Relaxed structures from a DFT study of interstitial F in amorphous In-Ga-Zn oxide (In:Ga:Zn = 1:3:6)

They can include metastable forms and reference structures, such as a clean host or a free molecule. Learned potentials proposed many of the starting structures, and made any amorphous part.

A periodic cell (FGa21In7O84Zn42, charge -1), relaxed in r2SCAN:
155
Lattice="12.4301 0 0 0 12.4301 0 0 0 12.4301" pbc="T T T"
Ga 8.204 9.522 0.142
O 0.565 4.326 0.258
Ga 3.628 8.763 0.344
Zn 5.626 11.457 0.332
Zn 3.352 1.565 0.373
Zn 6.243 6.87 0.445
Zn 5.167 4.08 0.948
O 3.502 5.182 0.944
O 7.553 11.098 0.926
O 5.033 9.773 1.033
Zn 11.366 3.431 1.129
Ga 8.815 12.424 1.197
Zn 11.299 8.579 1.339
O 4.459 0.249 1.354
Ga 1.941 4.309 1.447
O 9.376 8.946 1.388
O 11.521 6.551 1.476
Zn 9.597 5.904 1.651
O 0.686 9.897 1.693
O 2.76 8.123 1.809
O 10.631 12.148 1.824
O 2.548 2.627 1.85
O 9.671 3.921 2.03
O 7.85 1.224 2.116
O 5.697 6.345 2.168
Zn 5.952 1.075 2.277
O 5.779 3.048 2.479
Zn 7.934 3.128 2.64
Zn 0.072 11.535 2.57
O 1.665 0.18 2.732
O 12.28 2.898 2.807
In 3.58 6.446 2.81
O 1.616 5.386 2.921
Zn 5.188 9.419 2.885
Zn 3.505 12.093 2.995
Ga 1.861 9.252 3.114
Ga 1.334 1.912 3.16
O 8.463 6.641 3.172
Zn 0.086 6.74 3.171
O 11.197 8.329 3.415
In 9.093 8.74 3.459
Ga 6.501 7.132 3.59
O 3.45 10.262 3.639
Zn 10.265 0.034 3.749
Zn 10.612 3.376 3.705
O 7.006 8.99 3.788
O 4.616 7.833 4.029
O 4.917 0.673 4.08
In 4.538 2.89 4.188
O 1.55 7.729 4.201
O 0.678 10.394 4.253
O 9.739 1.759 4.408
O 7.712 3.8 4.449
O 4.042 4.923 4.422
O 12.123 0.512 4.563
O 2.367 2.583 4.619
Zn 2.072 4.527 4.617
O 9.775 10.726 4.56
O 10.792 5.005 4.824
In 8.653 5.553 5.028
In 11.418 9.384 5.192
O 6.721 6.581 5.349
Zn 3.881 9.206 5.264
Ga 0.865 11.826 5.412
Zn 8.099 2.247 5.453
O 7.453 0.422 5.736
O 9.389 8.132 5.664
Ga 5.631 0.528 5.822
Zn 11.034 1.481 5.858
Zn 5.019 5.763 5.938
Zn 7.237 8.478 5.948
O 1.003 5.101 6.039
Zn 1.454 6.982 6.022
Zn 8.651 11.369 6.045
O 5.225 2.329 6.157
O 2.152 0.283 6.304
Ga 11.768 4.387 6.289
Zn 2.041 2.219 6.601
F 9.942 3.249 6.56
O 12.205 7.993 6.618
O 5.351 8.929 6.562
O 12.255 10.878 6.737
O 2.679 9.644 6.802
O 12.342 2.602 6.857
O 3.342 6.427 6.876
O 9.969 0.29 7.145
O 8.674 5.788 7.124
O 7.824 10.004 7.166
In 10.343 7.109 7.276
O 5.062 11.942 7.266
Zn 3.114 11.505 7.425
O 7.692 2.697 7.56
O 5.678 4.915 7.631
Zn 3.959 8.13 7.631
Zn 0.912 9.368 7.565
Ga 5.835 3.099 7.737
Zn 5.971 10.255 7.831
O 2.913 3.308 7.894
O 11.186 5.203 7.873
Ga 11.281 11.712 8.099
Ga 8.646 1.222 8.175
Zn 9.086 4.133 8.207
Ga 2.947 5.131 8.223
Zn 7.08 6.078 8.356
Ga 11.802 2.23 8.644
O 1.423 6.195 8.746
O 10.474 10.381 8.94
O 7.569 0.035 8.968
O 12.365 0.509 8.97
O 6.859 7.875 9.039
In 8.56 9.366 9.019
O 9.96 2.306 9.134
O 9.949 7.797 9.229
Zn 5.372 0.042 9.268
O 5.333 2.152 9.303
Ga 12.376 5.254 9.299
O 3.134 11.907 9.341
O 3.485 8.277 9.426
O 0.761 9.056 9.42
O 0.273 3.475 9.602
O 8.29 5.145 9.7
O 5.503 10.167 9.794
Zn 3.472 2.918 9.948
O 3.605 4.86 9.934
Ga 1.815 7.638 9.927
Zn 3.469 10.148 10.015
Zn 11.348 9.057 10.093
Zn 1.536 0.154 10.256
Ga 5.863 8.444 10.5
Zn 9.688 6.397 10.588
O 11.576 6.072 10.669
Zn 7.96 11.959 10.779
O 8.605 10.168 10.899
O 2.263 1.8 11.105
Ga 6.112 2.048 11.079
Zn 9.611 2.183 11.126
O 6.084 0.187 11.219
O 7.774 2.815 11.335
Zn 0.681 2.866 11.402
Ga 7.726 4.684 11.415
Zn 3.564 5.896 11.512
O 1.856 6.976 11.61
O 4.636 7.601 11.708
O 0.454 11.809 11.71
O 2.618 9.918 11.767
O 9.369 0.364 11.88
O 7.129 8.216 11.898
O 11.87 8.966 11.926
O 11.341 2.203 12.03
O 4.717 2.708 12
O 6.105 5.134 12.029
Zn 11.334 0.24 12.331
O 8.976 5.739 12.255
Zn 0.159 6.322 12.295
Ga 0.851 10.097 12.252

A periodic cell (FGa21In7O84Zn42, charge -1), relaxed in HSE06:
155
Lattice="12.4301 0 0 0 12.4301 0 0 0 12.4301" pbc="T T T"
Ga 8.197 9.526 0.149
O 0.57 4.326 0.26
Ga 3.636 8.766 0.342
Zn 5.624 11.464 0.337
Zn 3.362 1.562 0.356
Zn 6.234 6.856 0.434
Zn 5.165 4.067 0.938
O 3.52 5.193 0.933
O 7.554 11.109 0.912
O 5.034 9.774 1.032
Zn 11.389 3.41 1.146
Ga 8.812 -0.001 1.187
Zn 11.278 8.592 1.334
O 4.463 0.251 1.361
Ga 1.961 4.328 1.424
O 9.359 8.958 1.403
O 11.526 6.57 1.47
Zn 9.605 5.895 1.648
O 0.705 9.923 1.71
O 2.536 2.637 1.808
O 2.779 8.129 1.812
O 10.617 12.148 1.828
O 9.683 3.917 2.028
O 7.847 1.222 2.108
O 5.699 6.374 2.172
Zn 5.947 1.087 2.297
O 5.77 3.053 2.491
Zn 7.946 3.118 2.644
Zn 0.085 11.547 2.611
O 1.673 0.198 2.781
O 12.291 2.892 2.831
In 3.599 6.452 2.801
O 1.645 5.396 2.9
Zn 5.18 9.404 2.88
Zn 3.513 12.101 3.01
Ga 1.371 1.941 3.139
Zn 0.111 6.765 3.141
Ga 1.873 9.257 3.115
O 8.467 6.634 3.184
O 11.191 8.343 3.412
In 9.095 8.725 3.468
Ga 6.508 7.133 3.597
O 3.457 10.263 3.642
Zn 10.609 3.37 3.706
Zn 10.233 0.018 3.751
O 7.015 8.981 3.795
O 4.616 7.833 4.032
O 4.921 0.688 4.094
In 4.568 2.907 4.21
O 1.55 7.733 4.188
O 0.685 10.378 4.275
O 9.736 1.756 4.41
O 4.058 4.927 4.417
O 7.713 3.791 4.45
O 12.079 0.453 4.573
O 2.397 2.596 4.603
Zn 2.089 4.537 4.598
O 9.761 10.709 4.569
O 10.761 4.982 4.841
In 8.64 5.539 5.029
In 11.41 9.383 5.185
O 6.724 6.579 5.348
Zn 3.884 9.209 5.269
Ga 0.848 11.812 5.425
Zn 8.107 2.242 5.462
O 7.449 0.416 5.731
O 9.401 8.139 5.669
Ga 5.637 0.533 5.829
Zn 11.027 1.464 5.857
Zn 5.017 5.77 5.943
Zn 7.232 8.482 5.944
O 0.987 5.099 5.998
Zn 1.437 6.976 6.006
Zn 8.643 11.361 6.056
O 5.239 2.334 6.163
O 2.127 0.282 6.306
Ga 11.764 4.385 6.285
Zn 2.034 2.222 6.585
F 9.94 3.227 6.581
O 12.196 7.993 6.602
O 5.345 8.92 6.573
O 12.238 10.868 6.749
O 12.333 2.601 6.848
O 2.675 9.645 6.804
O 3.334 6.422 6.878
O 8.679 5.791 7.115
O 9.964 0.286 7.157
O 7.824 9.995 7.183
In 10.342 7.108 7.264
O 5.062 11.941 7.261
Zn 3.111 11.515 7.421
O 7.693 2.691 7.566
O 5.691 4.914 7.631
Zn 3.938 8.129 7.634
Zn 0.902 9.363 7.557
Ga 5.846 3.104 7.741
Zn 5.969 10.249 7.832
O 2.894 3.316 7.885
O 11.19 5.214 7.858
Ga 11.274 11.71 8.106
Ga 8.65 1.224 8.185
Zn 9.078 4.133 8.198
Ga 2.941 5.132 8.223
Zn 7.088 6.082 8.362
Ga 11.795 2.227 8.633
O 1.417 6.184 8.746
O 7.567 0.048 8.973
O 12.359 0.511 8.961
In 8.572 9.36 9.019
O 10.461 10.405 8.974
O 9.962 2.296 9.139
O 6.879 7.877 9.059
O 9.957 7.803 9.208
Zn 5.366 0.045 9.267
O 5.336 2.158 9.299
Ga 12.368 5.252 9.287
O 3.128 11.893 9.339
O 3.459 8.273 9.423
O 0.746 9.04 9.409
O 0.245 3.476 9.597
O 8.296 5.141 9.699
O 5.495 10.155 9.792
Zn 3.474 2.922 9.933
O 3.605 4.863 9.925
Ga 1.799 7.633 9.922
Zn 3.464 10.137 10.021
Zn 11.351 9.069 10.1
Zn 1.535 0.159 10.254
Ga 5.888 8.455 10.511
Zn 9.69 6.393 10.572
O 11.575 6.075 10.653
Zn 7.954 11.948 10.777
O 8.573 10.15 10.895
O 2.261 1.81 11.091
Ga 6.121 2.046 11.068
Zn 9.618 2.17 11.125
O 6.079 0.19 11.212
O 7.779 2.814 11.325
Zn 0.672 2.87 11.394
Ga 7.741 4.678 11.414
Zn 3.564 5.912 11.496
O 1.848 6.968 11.599
O 4.64 7.612 11.695
O 0.463 11.818 11.722
O 2.614 9.911 11.775
O 9.368 0.356 11.875
O 7.123 8.223 11.92
O 11.87 8.999 11.939
O 11.345 2.195 12.043
O 4.733 2.697 11.995
O 6.128 5.12 12.037
O 8.983 5.736 12.249
Zn 11.333 0.235 12.346
Zn 0.151 6.31 12.283
Ga 0.856 10.112 12.273
